Relaxed crystal structures

EuCuAs (P63/mmc), relaxed in r2SCAN:
{"group": "P6_3/mmc", "cell": {"a": 4.183, "c": 8.325}, "sites": [["Eu", "2a", 0, 0, 0], ["Cu", "2c", "1/3", "2/3", 0.25], ["As", "2d", "1/3", "2/3", 0.75]]}

YCuGa (P63/mmc), relaxed in r2SCAN:
{"group": "P6_3/mmc", "cell": {"a": 4.32, "c": 7.105}, "sites": [["Y", "2a", 0, 0, 0], ["Cu", "2c", "1/3", "2/3", 0.25], ["Ga", "2d", "1/3", "2/3", 0.75]]}

TiCuGa (P63/mmc), relaxed in r2SCAN:
{"group": "P6_3/mmc", "cell": {"a": 4.161, "c": 5.737}, "sites": [["Ti", "2a", 0, 0, 0], ["Cu", "2c", "1/3", "2/3", 0.25], ["Ga", "2d", "1/3", "2/3", 0.75]]}

TiCuGa (P63/mmc), no spin, relaxed in r2SCAN:
{"group": "P6_3/mmc", "cell": {"a": 4.172, "c": 5.682}, "sites": [["Ti", "2a", 0, 0, 0], ["Cu", "2c", "1/3", "2/3", 0.25], ["Ga", "2d", "1/3", "2/3", 0.75]]}

TiCuSn (P63/mmc), relaxed in r2SCAN:
{"group": "P6_3/mmc", "cell": {"a": 4.396, "c": 5.951}, "sites": [["Ti", "2a", 0, 0, 0], ["Cu", "2c", "1/3", "2/3", 0.25], ["Sn", "2d", "1/3", "2/3", 0.75]]}

TiCuAl (P63/mmc), relaxed in r2SCAN:
{"group": "P6_3/mmc", "cell": {"a": 4.21, "c": 5.706}, "sites": [["Ti", "2a", 0, 0, 0], ["Cu", "2c", "1/3", "2/3", 0.25], ["Al", "2d", "1/3", "2/3", 0.75]]}

TiCuGe (P63/mmc), relaxed in r2SCAN:
{"group": "P6_3/mmc", "cell": {"a": 4.098, "c": 5.878}, "sites": [["Ti", "2a", 0, 0, 0], ["Cu", "2c", "1/3", "2/3", 0.25], ["Ge", "2d", "1/3", "2/3", 0.75]]}

HfCuSn (P63/mmc), relaxed in r2SCAN:
{"group": "P6_3/mmc", "cell": {"a": 4.452, "c": 6.338}, "sites": [["Hf", "2a", 0, 0, 0], ["Cu", "2c", "1/3", "2/3", 0.25], ["Sn", "2d", "1/3", "2/3", 0.75]]}

VCuAl (P63/mmc), relaxed in r2SCAN:
{"group": "P6_3/mmc", "cell": {"a": 4.222, "c": 5.357}, "sites": [["V", "2a", 0, 0, 0], ["Cu", "2c", "1/3", "2/3", 0.25], ["Al", "2d", "1/3", "2/3", 0.75]]}

MnCuGa (P63/mmc), relaxed in r2SCAN:
{"group": "P6_3/mmc", "cell": {"a": 4.164, "c": 5.498}, "sites": [["Mn", "2a", 0, 0, 0], ["Cu", "2c", "1/3", "2/3", 0.25], ["Ga", "2d", "1/3", "2/3", 0.75]]}

CrCuGa (P63/mmc), relaxed in r2SCAN:
{"group": "P6_3/mmc", "cell": {"a": 4.211, "c": 5.333}, "sites": [["Cr", "2a", 0, 0, 0], ["Cu", "2c", "1/3", "2/3", 0.25], ["Ga", "2d", "1/3", "2/3", 0.75]]}
